Monoclinic CsKAg2ZrS4 from first principles

CsKAg2ZrS4 was modelled from K2Ag2ZrS4 (C222; itself a constructed crystal) by replacing 50% of the K by Cs in an ordered pattern.

How was it computed?
r2SCAN: meta-GGA DFT (our DFT code), gave the structure
HSE06: hybrid DFT (our DFT code), at the r2SCAN geometry
PBEsol: plane-wave DFT (our DFT code), relaxed for itself

Computing times, on virtual CPUs of a shared AMD EPYC server
Method | k-points | One run
r2SCAN (our DFT code) | 5×5×4 | 91 s on 1 CPU
PBEsol (our DFT code) | 5×5×4 | 62 s on 1 CPU
SCAN+rVV10 (VASP) | 5×5×4 | not given
rSCAN (GPAW) | 5×5×4 | not given
HSE06 (our DFT code) | 3×3×3 | 66 s on 1 CPU
DD-r2SCANH+SOC (our DFT code) | 3×3×3 | 2.5 min on 6 CPUs
One run is the wall time to compute the 9-atom cell from scratch, at fixed geometry with those k-points, plus any analysis of its bands, orbitals and charges, which differs between methods. One run of DD-r2SCANH+SOC (our DFT code) leaves out the run for its permittivity.

The formation energy's elemental references include the S8 molecule.

Where are the atoms?
{"space_group": "P2 (No. 3)", "abc_angstrom": [6.13, 6.101, 7.327], "angles": [90, 111.23, 90], "sites": [["S", "2e", 0.1834, 0.7689, 0.7902], ["S", "2e", 0.3643, 0.2217, 0.209], ["Cs", "1b", 0, 0.2763, 0.5], ["K", "1d", 0.5, 0.7559, 0.5], ["Zr", "1c", 0.5, 0.9957, 0], ["Ag", "1a", 0, 0.9944, 0], ["Ag", "1c", 0.5, 0.4965, 0]]}

What is known of its stability?
At 0 K, r2SCAN finds a vibration that is very soft or unstable, though PBEsol finds no imaginary vibration at the zone centre. Its r2SCAN energy of mixing from K2Ag2ZrS4 and Cs2Ag2ZrS4 in the C222 structure is +3 meV/atom.

What does the calculation predict?
Band gap (eV): r2SCAN gives 2.35, HSE06 gives 2.88, PBEsol gives 1.93
Formation energy (eV/atom): r2SCAN gives −1.223, PBEsol gives −1.060
Volume per atom (Å³): r2SCAN gives 28.38, PBEsol gives 26.89
Bulk modulus (GPa): PBEsol gives 26

In r2SCAN the gap is indirect; the valence edge is mainly S p and Ag d. The hybrid DD-r2SCANH+SOC in our DFT code disagrees on the band gap, giving 3.73 eV.